Relaxed structures: Hf3Se4

Films of Hf3Se4 were cut with (001), (010) or (110) faces. Each has the bulk's composition, and bare surfaces. The in-plane lattice was held at the bulk's, and all atoms relaxed.

Hf3Se4 (C2/m), relaxed in PBEsol:
{"group": "C2/m", "cell": {"a": 14.12, "b": 3.562, "c": 6.613, "beta": 116.94}, "sites": [["Hf", "2a", 0, 0, 0], ["Hf", "4i", 0.2467, 0.5, 0.6982], ["Se", "4i", 0.104, 0, 0.4448], ["Se", "4i", 0.1358, 0.5, 0.9621]]}

The (001) surface of Hf3Se4 (C2/m), 11.8 Å film, relaxed in r2SCAN:
14
Lattice="7.3471 -0.0202 0 -0.8885 3.5225 0 0 0 24.1406" pbc="T T F"
Se 2.752 2.567 6.603
Hf 0.942 2.111 8.248
Se 5.827 1.47 8.636
Hf 3.611 2.784 9.047
Se 2.347 0.592 9.882
Hf 6.35 3.475 10.52
Se 4.018 2.887 11.757
Se 0.113 1.902 12.384
Hf 5.128 1.293 13.62
Se 2.672 0.674 14.259
Hf 0.52 2.005 15.093
Se 5.651 3.299 15.504
Hf 3.189 2.678 15.893
Se 1.379 2.221 17.538

The (001) surface of Hf3Se4 (C2/m), 11.8 Å film, relaxed in PBEsol:
14
Lattice="7.2815 -0.0001 0 -0.8711 3.4536 0 0 0 24.1406" pbc="T T F"
Se 2.76 2.533 6.623
Hf 0.949 2.076 8.247
Se 5.787 1.46 8.619
Hf 3.581 2.74 9.084
Se 2.307 0.582 9.927
Hf 6.271 3.418 10.534
Se 3.957 2.835 11.762
Se 0.15 1.875 12.378
Hf 5.117 1.291 13.607
Se 2.671 0.674 14.214
Hf 0.526 1.969 15.056
Se 5.601 3.249 15.522
Hf 3.158 2.633 15.893
Se 1.347 2.176 17.517

The (010) surface of Hf3Se4 (C2/m), 8.9 Å film, relaxed in r2SCAN:
35
Lattice="12.665 0.0247 0 -0.1019 6.6757 0 0 0 20.1227" pbc="T T F"
Se 8.097 1.742 6.028
Se 4.466 4.958 6.028
Se 1.659 0.955 6.221
Se 10.904 5.745 6.221
Hf 2.953 3.068 7.04
Hf 6.282 3.35 6.973
Hf 9.61 3.633 7.04
Hf 9.513 0.462 8.022
Hf 3.05 6.239 8.022
Hf 0 0 8.091
Se 4.796 1.747 8.319
Se 11.357 2.342 8.342
Se 1.206 4.359 8.342
Se 7.767 4.953 8.319
Se 1.72 0.883 10.061
Se 7.92 1.242 10.061
Hf 3.091 3.318 10.061
Hf 6.282 3.35 10.061
Hf 9.472 3.383 10.061
Se 4.643 5.458 10.061
Se 10.843 5.817 10.061
Se 4.796 1.747 11.803
Se 11.357 2.342 11.781
Se 1.206 4.359 11.781
Se 7.767 4.953 11.803
Hf 0 0 12.032
Hf 9.513 0.462 12.101
Hf 3.05 6.239 12.101
Hf 2.953 3.068 13.082
Hf 6.282 3.35 13.15
Hf 9.61 3.633 13.082
Se 1.659 0.955 13.902
Se 10.904 5.745 13.902
Se 8.097 1.742 14.095
Se 4.466 4.958 14.095

The (010) surface of Hf3Se4 (C2/m), 8.9 Å film, relaxed in PBEsol:
35
Lattice="12.5902 0.0008 0 -0.1138 6.6124 0 0 0 20.1227" pbc="T T F"
Se 8.082 1.733 6.076
Se 4.395 4.881 6.076
Se 1.657 0.886 6.238
Se 10.82 5.728 6.238
Hf 6.238 3.307 7.01
Hf 2.901 2.994 7.079
Hf 9.576 3.619 7.079
Hf 0 0 8.13
Hf 9.459 0.436 8.124
Hf 3.017 6.177 8.124
Se 4.762 1.717 8.354
Se 11.305 2.314 8.386
Se 1.171 4.3 8.386
Se 7.714 4.896 8.354
Se 1.701 0.898 10.061
Se 7.808 1.199 10.061
Hf 3.078 3.302 10.061
Hf 6.238 3.307 10.061
Hf 9.398 3.311 10.061
Se 4.669 5.414 10.061
Se 10.775 5.716 10.061
Se 11.305 2.314 11.737
Se 1.171 4.3 11.737
Se 4.762 1.717 11.768
Se 7.714 4.896 11.768
Hf 0 0 11.993
Hf 9.459 0.436 11.999
Hf 3.017 6.177 11.999
Hf 2.901 2.994 13.044
Hf 9.576 3.619 13.044
Hf 6.238 3.307 13.113
Se 1.657 0.886 13.885
Se 10.82 5.728 13.885
Se 8.082 1.733 14.046
Se 4.395 4.881 14.046

The (110) surface of Hf3Se4 (C2/m), 13.7 Å film, relaxed in r2SCAN:
28
Lattice="6.6765 -0.0129 0 -3.2413 6.5936 0 0 0 25.7765" pbc="T T F"
Se -2.24 5.641 6.299
Se 1.825 2.836 6.645
Hf -0.068 4.528 7.257
Hf 0.259 1.076 7.859
Se 1.337 6.531 7.924
Hf 3.041 4.533 8.504
Se -1.227 3.038 9.016
Se -2.071 6.383 9.901
Hf 0.441 5.072 10.161
Se 2.284 3.165 10.674
Hf 0.008 1.93 11.167
Se 4.403 0.629 11.594
Hf 3.075 5.374 11.902
Se -1.063 4.143 12.376
Se 1.053 0.739 13.4
Hf 0.351 6.089 13.875
Se 2.264 4.24 14.182
Hf -0.018 2.952 14.609
Se 4.383 1.704 15.103
Hf 2.985 6.391 15.616
Se -1.18 5.092 15.876
Se 1.218 1.844 16.76
Hf 3.626 0.336 17.273
Hf -0.268 3.805 17.918
Se 2.089 4.931 17.852
Hf 0.058 0.354 18.52
Se 4.842 2.033 19.131
Se -1.01 5.835 19.478

The (110) surface of Hf3Se4 (C2/m), 13.7 Å film, relaxed in PBEsol:
28
Lattice="6.6134 -0.0004 0 -3.1984 6.5415 0 0 0 25.7765" pbc="T T F"
Se -2.248 5.662 6.391
Se 1.817 2.874 6.735
Hf -0.091 4.539 7.353
Hf 0.262 1.143 7.948
Se 1.308 6.517 8.095
Hf 3.036 4.544 8.574
Se -1.241 3.053 9.106
Se -2.037 6.384 9.974
Hf 0.405 5.062 10.278
Se 2.276 3.189 10.719
Hf 0.013 1.969 11.249
Se 4.346 0.706 11.588
Hf 3.026 5.393 11.994
Se -1.127 4.117 12.402
Se 1.127 0.73 13.375
Hf 0.389 5.996 13.782
Se 2.267 4.141 14.188
Hf -0.013 2.878 14.528
Se 4.337 1.658 15.057
Hf 3.009 6.327 15.498
Se -1.161 5.005 15.803
Se 1.241 1.795 16.67
Hf 3.577 0.303 17.203
Se 2.106 4.871 17.682
Hf -0.262 3.705 17.828
Hf 0.091 0.308 18.423
Se 4.796 1.973 19.042
Se -0.95 5.727 19.385
